Relaxed structures: amorphous Hf0.8Ho0.2O1.63N0.18 on GaN

The learned potential PET-MAD made the insulator by melting and quenching. DFT then relaxed each cell, the stacks only partly.

A periodic stack with two interfaces, and hydrogen caps where the channel is cut (Ga120H18Hf32Ho8N128O73), relaxed in r2SCAN:
379
Lattice="9.5674 5.5237 0 -9.5674 5.5237 0 0 0 47.2152" pbc="T T T"
Ga -0.051 10.995 0.085
Ga -6.402 5.486 0.316
Ga 6.356 5.504 0.317
N 3.146 1.819 0.635
N 1.552 4.538 0.625
N -4.799 4.559 0.62
N -1.614 4.564 0.644
N 4.745 4.584 0.644
N -3.248 7.283 0.621
N -0.02 7.309 0.628
N 3.129 7.356 0.612
N -0.028 1.782 0.688
N 6.354 7.342 0.694
N -1.643 10.03 0.66
N 1.565 10.084 0.653
Ga -0.004 1.844 2.602
Ga -3.187 1.858 2.627
Ga 3.18 1.858 2.611
Ga -4.761 4.593 2.601
Ga -1.59 4.604 2.567
Ga 1.579 4.599 2.566
Ga 4.761 4.597 2.612
Ga -3.194 7.348 2.563
Ga 0.004 7.351 2.56
Ga 3.175 7.368 2.556
Ga -1.593 10.103 2.629
Ga 1.58 10.106 2.619
N 0 0 3.237
N -4.784 2.762 3.237
N -1.595 2.762 3.237
N 1.595 2.762 3.237
N 4.784 2.762 3.237
N -6.378 5.524 3.237
N -3.189 5.524 3.237
N 0 5.524 3.237
N 3.189 5.524 3.237
N 6.378 5.524 3.237
N -1.595 8.286 3.237
N 1.595 8.286 3.237
Ga 0 0 5.194
Ga -4.784 2.762 5.194
Ga -1.595 2.762 5.194
Ga 1.595 2.762 5.194
Ga 4.784 2.762 5.194
Ga -6.378 5.524 5.194
Ga -3.189 5.524 5.194
Ga 0 5.524 5.194
Ga 3.189 5.524 5.194
Ga 6.378 5.524 5.194
Ga -1.595 8.286 5.194
Ga 1.595 8.286 5.194
N -3.189 1.841 5.835
N 0 1.841 5.835
N 3.189 1.841 5.835
N -7.973 4.603 5.835
N -4.784 4.603 5.835
N -1.595 4.603 5.835
N 1.595 4.603 5.835
N 4.784 4.603 5.835
N 7.973 4.603 5.835
N -3.189 7.365 5.835
N 0 7.365 5.835
N 3.189 7.365 5.835
Ga -3.189 1.841 7.792
Ga 0 1.841 7.792
Ga 3.189 1.841 7.792
Ga -7.973 4.603 7.792
Ga -4.784 4.603 7.792
Ga -1.595 4.603 7.792
Ga 1.595 4.603 7.792
Ga 4.784 4.603 7.792
Ga 7.973 4.603 7.792
Ga -3.189 7.365 7.792
Ga 0 7.365 7.792
Ga 3.189 7.365 7.792
N 0 0 8.432
N -4.784 2.762 8.432
N -1.595 2.762 8.432
N 1.595 2.762 8.432
N 4.784 2.762 8.432
N -6.378 5.524 8.432
N -3.189 5.524 8.432
N 0 5.524 8.432
N 3.189 5.524 8.432
N 6.378 5.524 8.432
N -1.595 8.286 8.432
N 1.595 8.286 8.432
Ga 0 0 10.389
Ga -4.784 2.762 10.389
Ga -1.595 2.762 10.389
Ga 1.595 2.762 10.389
Ga 4.784 2.762 10.389
Ga -6.378 5.524 10.389
Ga -3.189 5.524 10.389
Ga 0 5.524 10.389
Ga 3.189 5.524 10.389
Ga 6.378 5.524 10.389
Ga -1.595 8.286 10.389
Ga 1.595 8.286 10.389
N -3.189 1.841 11.029
N 0 1.841 11.029
N 3.189 1.841 11.029
N -7.973 4.603 11.029
N -4.784 4.603 11.029
N -1.595 4.603 11.029
N 1.595 4.603 11.029
N 4.784 4.603 11.029
N 7.973 4.603 11.029
N -3.189 7.365 11.029
N 0 7.365 11.029
N 3.189 7.365 11.029
H -3.189 1.841 12.049
H 0 1.841 12.049
H 3.189 1.841 12.049
H -7.973 4.603 12.049
H -1.595 4.603 12.049
H 4.784 4.603 12.049
H -3.189 7.365 12.049
H 0 7.365 12.049
H 3.189 7.365 12.049
H -3.189 1.841 16.009
H 0 1.841 16.009
H 3.189 1.841 16.009
H -7.973 4.603 16.009
H -1.595 4.603 16.009
H 4.784 4.603 16.009
H -3.189 7.365 16.009
H 0 7.365 16.009
H 3.189 7.365 16.009
N -3.189 1.841 17.029
N 0 1.841 17.029
N 3.189 1.841 17.029
N -7.973 4.603 17.029
N -4.784 4.603 17.029
N -1.595 4.603 17.029
N 1.595 4.603 17.029
N 4.784 4.603 17.029
N 7.973 4.603 17.029
N -3.189 7.365 17.029
N 0 7.365 17.029
N 3.189 7.365 17.029
Ga 0 0 17.669
Ga -4.784 2.762 17.669
Ga -1.595 2.762 17.669
Ga 1.595 2.762 17.669
Ga 4.784 2.762 17.669
Ga -6.378 5.524 17.669
Ga -3.189 5.524 17.669
Ga 0 5.524 17.669
Ga 3.189 5.524 17.669
Ga 6.378 5.524 17.669
Ga -1.595 8.286 17.669
Ga 1.595 8.286 17.669
N 0 0 19.626
N -4.784 2.762 19.626
N -1.595 2.762 19.626
N 1.595 2.762 19.626
N 4.784 2.762 19.626
N -6.378 5.524 19.626
N -3.189 5.524 19.626
N 0 5.524 19.626
N 3.189 5.524 19.626
N 6.378 5.524 19.626
N -1.595 8.286 19.626
N 1.595 8.286 19.626
Ga -3.189 1.841 20.266
Ga 0 1.841 20.266
Ga 3.189 1.841 20.266
Ga -7.973 4.603 20.266
Ga -4.784 4.603 20.266
Ga -1.595 4.603 20.266
Ga 1.595 4.603 20.266
Ga 4.784 4.603 20.266
Ga 7.973 4.603 20.266
Ga -3.189 7.365 20.266
Ga 0 7.365 20.266
Ga 3.189 7.365 20.266
N -3.189 1.841 22.223
N 0 1.841 22.223
N 3.189 1.841 22.223
N -7.973 4.603 22.223
N -4.784 4.603 22.223
N -1.595 4.603 22.223
N 1.595 4.603 22.223
N 4.784 4.603 22.223
N 7.973 4.603 22.223
N -3.189 7.365 22.223
N 0 7.365 22.223
N 3.189 7.365 22.223
Ga 0 0 22.863
Ga -4.784 2.762 22.863
Ga -1.595 2.762 22.863
Ga 1.595 2.762 22.863
Ga 4.784 2.762 22.863
Ga -6.378 5.524 22.863
Ga -3.189 5.524 22.863
Ga 0 5.524 22.863
Ga 3.189 5.524 22.863
Ga 6.378 5.524 22.863
Ga -1.595 8.286 22.863
Ga 1.595 8.286 22.863
N 0 0 24.82
N -4.784 2.762 24.82
N -1.595 2.762 24.82
N 1.595 2.762 24.82
N 4.784 2.762 24.82
N -6.378 5.524 24.82
N -3.189 5.524 24.82
N 0 5.524 24.82
N 3.189 5.524 24.82
N 6.378 5.524 24.82
N -1.595 8.286 24.82
N 1.595 8.286 24.82
Ga 3.191 1.851 25.417
Ga -4.779 4.612 25.446
Ga -3.177 7.369 25.439
Ga 0.007 1.835 25.45
Ga -3.183 1.851 25.459
Ga -1.577 4.608 25.483
Ga 1.593 4.62 25.49
Ga 4.785 4.616 25.473
Ga 7.975 4.609 25.478
Ga 0.001 7.371 25.52
Ga 3.19 7.371 25.471
Ga 1.585 10.126 25.46
N 3.217 1.914 27.325
N 0.056 1.843 27.382
N -3.147 1.913 27.405
N -7.98 4.635 27.393
N -1.526 4.634 27.443
N -4.762 4.675 27.383
N 4.812 4.658 27.435
N 7.979 4.659 27.426
N -3.132 7.392 27.36
N 3.225 7.419 27.415
N 1.619 4.678 27.455
N 0.018 7.427 27.519
Ga -6.384 5.613 27.943
Ga -4.733 8.297 27.944
Ga -4.744 2.84 28.006
Ga -1.511 2.768 28.021
Ga 1.632 2.806 27.973
Ga -3.149 5.563 27.991
Ga 0.02 0.022 28.083
Ga 3.231 5.599 28.093
Ga 6.397 5.606 28.052
Ga -1.611 8.355 28.103
Ga 1.647 8.359 28.104
Ga 0.044 5.586 28.201
O -6.584 5.672 29.729
O 1.713 2.746 29.815
O -1.132 2.806 29.846
O -4.674 3.027 29.843
O -2.894 5.642 29.827
O -4.667 8.137 29.755
O 6.439 5.894 29.898
O 1.935 8.404 29.942
O -1.949 8.613 29.927
O 9.391 5.616 29.953
O 3.26 5.664 29.962
O 0.076 5.646 30.101
Hf -6.123 4.247 30.923
Hf -1.532 4.493 30.92
Ho 3.34 3.612 30.983
Hf 0.465 1.787 31.079
Hf 7.724 4.882 31.109
Hf -3.294 7.355 31.068
Hf 1.931 6.773 31.232
Hf 5.403 7.244 31.357
O -4.717 5.531 31.993
N 3.57 7.804 32.139
N -2.926 3.129 32.192
O -0.226 3.464 32.182
O -0.884 0.759 32.312
O 2.123 5.037 32.283
O -2.085 5.934 32.309
O 6.027 5.491 32.351
N -4.697 8.164 32.354
O -2.102 8.782 32.418
O -7.249 4.838 32.455
N 2.023 2.177 32.602
O 0.905 7.639 32.833
Hf -5.888 6.747 33.346
Hf 1.32 3.804 33.602
Hf -3.623 4.629 33.61
Hf -1.624 2.18 33.694
Hf 5.829 3.871 33.746
Hf 2.379 8.787 33.732
Ho -1.089 7.23 33.791
O -5.491 4.813 34.451
O -0.336 3.345 34.724
O -3.085 3.102 34.824
O -2.6 5.843 34.872
N -5.155 7.961 34.925
O 4.999 5.162 35.03
O 7.606 6.252 34.986
O -2.255 8.674 35.102
O 1.263 9.748 35.145
O 2.172 4.747 35.195
O 3.132 7.745 35.393
O 0.003 6.524 35.512
Ho -0.742 10.218 35.746
Ho 5.454 7.089 36.06
Hf 3.77 3.948 36.166
Ho -1.147 4.696 36.364
Ho -3.528 7.231 36.434
Hf 1.746 6.459 36.51
Ho -6.527 4.172 36.721
O -4.464 3.446 37.167
O 2.482 2.904 37.363
O 3.652 5.801 37.374
O -5.277 6.237 37.431
O 0.703 5.068 37.589
O -0.788 2.641 37.676
O -2.566 5.693 37.67
O -0.359 10.748 37.665
O 5.094 3.449 37.79
O 1.754 8.015 37.81
O 6.406 6.128 37.92
Hf 0.882 3.249 38.501
Hf -4.175 4.852 38.571
Hf -1.355 0.955 38.737
O -6.166 4.337 38.92
Hf -5.927 7.575 38.944
Hf 4.821 5.399 39.011
N 1.749 1.648 39.645
O 4.418 7.354 39.745
Hf 2.446 8.268 39.693
O 3.524 4.029 39.911
O -4.589 6.56 40.059
O -1.845 2.5 40.215
O 0.462 4.137 40.278
O -3.646 4.238 40.398
O 8.911 5.619 40.446
O 6.069 5.648 40.716
O 2.204 6.576 40.802
O 1.564 9.502 40.88
Hf -3.717 2.351 41.107
Hf 2.119 4.771 41.294
Hf -8.209 5.895 41.263
Hf -0.769 3.408 41.75
Hf -4.546 5.501 41.836
Hf 7.635 5.466 42.016
O -6.39 5.998 42.183
O 0.586 2.157 42.513
O -4.54 3.487 42.597
O 0.618 4.83 42.742
N -2.219 1.811 42.789
O 3.168 4.126 42.941
O -2.013 4.554 42.863
O -3.519 6.762 42.994
O -0.546 7.523 43.045
O -0.044 10.748 42.978
O 7.04 4.171 43.377
Ho 5.133 3.152 43.508
Hf -1.598 6.198 44.009
Hf -0.337 9.061 44.222
Hf -0.275 1.475 44.318
Hf -3.185 3.255 44.264
Hf 1.691 4.402 44.396
O 1.296 2.601 45.312
O -3.019 5.149 45.303
O -0.046 5.377 45.281
O 1.183 8.545 45.338
N -1.617 2.503 45.358
O 4.587 2.811 45.413
O 2.896 5.489 45.419
O -1.674 7.926 45.378
O 4.936 8.178 45.408
O 9.291 5.381 45.499
Ga -3.193 5.444 47.114
Ga -0.038 5.475 47.14
Ga 1.538 8.241 47.074
Ga -1.606 2.725 47.179
Ga 1.524 2.695 47.204
Ga 3.138 5.512 47.192
Ga -1.644 8.163 47.199
Ga 4.741 8.215 47.174
Ga -4.804 8.252 47.166

A periodic stack with two interfaces, and hydrogen caps where the channel is cut (Ga120H18Hf32Ho8N128O73), relaxed in r2SCAN:
379
Lattice="9.5674 5.5237 0 -9.5674 5.5237 0 0 0 47.0801" pbc="T T T"
Ga -6.37 5.531 0.025
Ga 1.618 8.306 -0.003
Ga 3.189 5.544 0.134
Ga -4.738 8.25 0.067
N 0.029 1.833 0.599
N -4.743 4.589 0.615
N -1.571 4.563 0.604
N 4.798 4.591 0.633
N -3.123 7.335 0.641
N 0.021 7.352 0.576
N 6.374 7.36 0.646
N -1.61 10.113 0.598
N 1.572 10.138 0.644
N 1.601 4.607 0.686
N -6.342 7.365 0.697
N 3.2 7.406 0.664
Ga -3.191 1.845 2.589
Ga 0.004 1.84 2.569
Ga 3.191 1.842 2.612
Ga -7.979 4.609 2.588
Ga -4.774 4.601 2.573
Ga -1.593 4.596 2.566
Ga 1.589 4.6 2.612
Ga 4.791 4.6 2.598
Ga 7.97 4.6 2.571
Ga -3.176 7.357 2.59
Ga 0.002 7.362 2.566
Ga 3.191 7.381 2.608
N 0 0 3.237
N -4.784 2.762 3.237
N -1.595 2.762 3.237
N 1.595 2.762 3.237
N 4.784 2.762 3.237
N -6.378 5.524 3.237
N -3.189 5.524 3.237
N 0 5.524 3.237
N 3.189 5.524 3.237
N 6.378 5.524 3.237
N -1.595 8.286 3.237
N 1.595 8.286 3.237
Ga 0 0 5.194
Ga -4.784 2.762 5.194
Ga -1.595 2.762 5.194
Ga 1.595 2.762 5.194
Ga 4.784 2.762 5.194
Ga -6.378 5.524 5.194
Ga -3.189 5.524 5.194
Ga 0 5.524 5.194
Ga 3.189 5.524 5.194
Ga 6.378 5.524 5.194
Ga -1.595 8.286 5.194
Ga 1.595 8.286 5.194
N -3.189 1.841 5.835
N 0 1.841 5.835
N 3.189 1.841 5.835
N -7.973 4.603 5.835
N -4.784 4.603 5.835
N -1.595 4.603 5.835
N 1.595 4.603 5.835
N 4.784 4.603 5.835
N 7.973 4.603 5.835
N -3.189 7.365 5.835
N 0 7.365 5.835
N 3.189 7.365 5.835
Ga -3.189 1.841 7.792
Ga 0 1.841 7.792
Ga 3.189 1.841 7.792
Ga -7.973 4.603 7.792
Ga -4.784 4.603 7.792
Ga -1.595 4.603 7.792
Ga 1.595 4.603 7.792
Ga 4.784 4.603 7.792
Ga 7.973 4.603 7.792
Ga -3.189 7.365 7.792
Ga 0 7.365 7.792
Ga 3.189 7.365 7.792
N 0 0 8.432
N -4.784 2.762 8.432
N -1.595 2.762 8.432
N 1.595 2.762 8.432
N 4.784 2.762 8.432
N -6.378 5.524 8.432
N -3.189 5.524 8.432
N 0 5.524 8.432
N 3.189 5.524 8.432
N 6.378 5.524 8.432
N -1.595 8.286 8.432
N 1.595 8.286 8.432
Ga 0 0 10.389
Ga -4.784 2.762 10.389
Ga -1.595 2.762 10.389
Ga 1.595 2.762 10.389
Ga 4.784 2.762 10.389
Ga -6.378 5.524 10.389
Ga -3.189 5.524 10.389
Ga 0 5.524 10.389
Ga 3.189 5.524 10.389
Ga 6.378 5.524 10.389
Ga -1.595 8.286 10.389
Ga 1.595 8.286 10.389
N -3.189 1.841 11.029
N 0 1.841 11.029
N 3.189 1.841 11.029
N -7.973 4.603 11.029
N -4.784 4.603 11.029
N -1.595 4.603 11.029
N 1.595 4.603 11.029
N 4.784 4.603 11.029
N 7.973 4.603 11.029
N -3.189 7.365 11.029
N 0 7.365 11.029
N 3.189 7.365 11.029
H -3.189 1.841 12.049
H 0 1.841 12.049
H 3.189 1.841 12.049
H -7.973 4.603 12.049
H -1.595 4.603 12.049
H 4.784 4.603 12.049
H -3.189 7.365 12.049
H 0 7.365 12.049
H 3.189 7.365 12.049
H -3.189 1.841 16.009
H 0 1.841 16.009
H 3.189 1.841 16.009
H -7.973 4.603 16.009
H -1.595 4.603 16.009
H 4.784 4.603 16.009
H -3.189 7.365 16.009
H 0 7.365 16.009
H 3.189 7.365 16.009
N -3.189 1.841 17.029
N 0 1.841 17.029
N 3.189 1.841 17.029
N -7.973 4.603 17.029
N -4.784 4.603 17.029
N -1.595 4.603 17.029
N 1.595 4.603 17.029
N 4.784 4.603 17.029
N 7.973 4.603 17.029
N -3.189 7.365 17.029
N 0 7.365 17.029
N 3.189 7.365 17.029
Ga 0 0 17.669
Ga -4.784 2.762 17.669
Ga -1.595 2.762 17.669
Ga 1.595 2.762 17.669
Ga 4.784 2.762 17.669
Ga -6.378 5.524 17.669
Ga -3.189 5.524 17.669
Ga 0 5.524 17.669
Ga 3.189 5.524 17.669
Ga 6.378 5.524 17.669
Ga -1.595 8.286 17.669
Ga 1.595 8.286 17.669
N 0 0 19.626
N -4.784 2.762 19.626
N -1.595 2.762 19.626
N 1.595 2.762 19.626
N 4.784 2.762 19.626
N -6.378 5.524 19.626
N -3.189 5.524 19.626
N 0 5.524 19.626
N 3.189 5.524 19.626
N 6.378 5.524 19.626
N -1.595 8.286 19.626
N 1.595 8.286 19.626
Ga -3.189 1.841 20.266
Ga 0 1.841 20.266
Ga 3.189 1.841 20.266
Ga -7.973 4.603 20.266
Ga -4.784 4.603 20.266
Ga -1.595 4.603 20.266
Ga 1.595 4.603 20.266
Ga 4.784 4.603 20.266
Ga 7.973 4.603 20.266
Ga -3.189 7.365 20.266
Ga 0 7.365 20.266
Ga 3.189 7.365 20.266
N -3.189 1.841 22.223
N 0 1.841 22.223
N 3.189 1.841 22.223
N -7.973 4.603 22.223
N -4.784 4.603 22.223
N -1.595 4.603 22.223
N 1.595 4.603 22.223
N 4.784 4.603 22.223
N 7.973 4.603 22.223
N -3.189 7.365 22.223
N 0 7.365 22.223
N 3.189 7.365 22.223
Ga 0 0 22.863
Ga -4.784 2.762 22.863
Ga -1.595 2.762 22.863
Ga 1.595 2.762 22.863
Ga 4.784 2.762 22.863
Ga -6.378 5.524 22.863
Ga -3.189 5.524 22.863
Ga 0 5.524 22.863
Ga 3.189 5.524 22.863
Ga 6.378 5.524 22.863
Ga -1.595 8.286 22.863
Ga 1.595 8.286 22.863
N 0 0 24.82
N -4.784 2.762 24.82
N -1.595 2.762 24.82
N 1.595 2.762 24.82
N 4.784 2.762 24.82
N -6.378 5.524 24.82
N -3.189 5.524 24.82
N 0 5.524 24.82
N 3.189 5.524 24.82
N 6.378 5.524 24.82
N -1.595 8.286 24.82
N 1.595 8.286 24.82
Ga -1.599 4.592 25.449
Ga -0.007 7.371 25.435
Ga -3.184 1.843 25.491
Ga -0.001 1.85 25.515
Ga 3.184 1.845 25.486
Ga -7.982 4.612 25.458
Ga -4.784 4.605 25.47
Ga 1.603 4.596 25.458
Ga 4.785 4.606 25.472
Ga 7.968 4.615 25.501
Ga -3.191 7.371 25.452
Ga 3.187 7.373 25.467
N 3.176 1.842 27.446
N -8.01 4.636 27.39
N -4.778 4.624 27.441
N -1.608 4.592 27.39
N 1.61 4.609 27.398
N 4.766 4.623 27.418
N -3.2 7.396 27.386
N -0.04 7.374 27.362
N 3.17 7.413 27.424
N -3.193 1.866 27.457
N -0.015 1.877 27.494
N 7.936 4.649 27.491
Ga -0.004 5.524 27.91
Ga -6.405 5.509 28.022
Ga -3.17 5.574 28.002
Ga 3.182 5.562 28.03
Ga -1.607 8.309 28.042
Ga 1.533 8.305 28.016
Ga -0.015 0.019 28.128
Ga -4.799 2.782 28.068
Ga -1.614 2.794 28.149
Ga 4.777 2.778 28.056
Ga 6.315 5.566 28.138
Ga 1.61 2.791 28.177
O 0.027 5.536 29.763
O -2.891 5.552 29.846
O 1.217 8.51 29.781
O -4.65 2.762 29.938
O -6.476 5.35 29.897
O 3.118 5.712 29.879
O -4.76 8.246 29.892
O -1.735 8.224 29.884
O 0.056 0.134 30
O 5.963 5.607 29.986
O -1.663 2.854 30.083
N 1.634 2.894 30.082
Hf 1.512 4.813 30.957
Hf -1.325 6.567 30.954
Hf 1.732 9.9 31.003
Hf -0.036 1.875 31.078
Hf -3.357 3.928 31.052
Ho -6.182 7.168 31.133
Ho 6.226 3.693 31.205
Hf 4.594 6.526 31.212
O -8.032 6.296 32.124
O -4.677 5.28 32.153
O 0.391 6.365 32.168
O -2.111 5.077 32.26
O 2.915 5.493 32.314
N 2.61 8.597 32.322
O 0.682 3.611 32.447
O -2.272 7.693 32.395
O -3.92 2.534 32.472
O 5.417 5.245 32.553
O -4.904 8.152 32.686
O -1.071 1.541 32.761
Hf -3.659 6.562 33.384
Hf 1.983 6.987 33.411
Ho -5.503 3.917 33.85
Ho -0.639 5.093 33.921
Hf 4.151 4.276 34.027
Ho 0.759 2.074 34.137
Hf -2.489 2.084 34.197
O -5.233 6.01 34.682
O 3.457 6.104 34.662
O 2.779 2.897 34.91
O -2.442 5.989 34.859
O 0.775 6.345 34.92
N -1.047 3.234 35.022
O -3.901 3.266 35.136
O 2.32 8.587 35.124
O 5.512 3.834 35.295
O 7.239 6.062 35.335
O -8.065 5.993 35.42
Hf -6.253 6.783 36.206
Hf 1.157 9.678 36.297
Ho -2.826 4.625 36.453
Ho 2.271 6.467 36.484
Hf 6.817 4.66 36.612
O -0.828 9.435 36.615
N -4.577 5.801 37.438
O -7.167 5.127 37.528
O 4.201 5.65 37.486
O 1.081 8.007 37.573
O -2.842 8.319 37.616
O -1.036 5.76 37.706
O 3.689 2.64 37.801
O 1.658 4.813 37.779
Hf -0.944 7.8 38.098
O -4.441 3.073 38.281
O 6.793 5.688 38.339
Hf -5.701 4.545 38.703
Hf 5.199 6.702 38.788
Hf -4.182 7.309 38.756
Hf 3.256 4.304 38.958
Hf 0.141 4.803 39.089
O -2.383 6.838 39.698
O -0.734 8.887 39.832
O -0.773 3.364 40.026
O -5.315 6.033 40.028
O 4.87 3.461 40.111
N 3.697 6.188 40.103
O 1.771 3.761 40.163
O 0.448 6.403 40.263
N 2.456 9.324 40.403
O 0.974 0.737 40.635
Hf 2.346 7.365 41.066
Hf 0.408 9.953 41.056
Hf -1.295 7.214 41.29
Hf 0.512 2.63 41.409
Hf -6.539 5.691 41.572
Hf 5.292 3.915 42.002
O 0.372 8.069 42.252
O -2.441 8.556 42.365
O 2.296 1.824 42.522
O -1.128 2.285 42.663
O 0.605 4.266 42.714
O 6.057 5.782 42.699
O -1.954 5.999 42.718
O -0.766 10.537 42.661
O -5.214 4.907 42.767
O -7.832 4.561 42.936
O 3.29 7.482 42.867
O -4.667 7.636 42.868
O 3.712 4.589 43.158
Ho -1.338 4.235 43.888
Hf 7.829 6.347 43.884
Hf 4.558 6.329 44.044
Hf 0.096 9.224 44.043
Hf -6.226 3.891 44.128
Hf -2.99 7.227 44.05
Hf 1.844 4.614 44.237
Hf -6.219 7.307 44.305
O -1.485 8.246 45.075
O -1.671 2.491 45.205
N 1.98 2.936 45.233
O 0.161 5.263 45.206
O 9.22 5.38 45.175
O -2.853 5.545 45.174
O 6.219 5.749 45.21
O 4.646 8.158 45.152
O 1.601 8.572 45.207
N -6.32 5.555 45.26
O -4.501 7.997 45.321
O 3.128 5.776 45.376
Ga -1.592 2.711 47.041
Ga -3.153 5.499 47.02
Ga 9.557 5.526 47.039
Ga -1.572 8.274 47.031
Ga -4.762 2.754 47.05
Ga 1.649 2.768 47.072
Ga 0.021 5.488 47.054
Ga 6.366 5.536 47.055
